Relaxed crystal structures

LiInCr4S8 (F-43m), relaxed in r2SCAN+U:
{"group": "F-43m", "cell": {"a": 10.213}, "sites": [["Li", "4a", 0, 0, 0], ["In", "4c", 0.25, 0.25, 0.25], ["Cr", "16e", 0.6295, 0.6295, 0.6295], ["S", "16e", 0.3889, 0.3889, 0.3889], ["S", "16e", 0.8632, 0.8632, 0.8632]]}

AgAlCr4Te8 (F-43m), relaxed in r2SCAN:
{"group": "F-43m", "cell": {"a": 11.508}, "sites": [["Ag", "4a", 0, 0, 0], ["Al", "4c", 0.25, 0.25, 0.25], ["Cr", "16e", 0.6281, 0.6281, 0.6281], ["Te", "16e", 0.3837, 0.3837, 0.3837], ["Te", "16e", 0.8626, 0.8626, 0.8626]]}
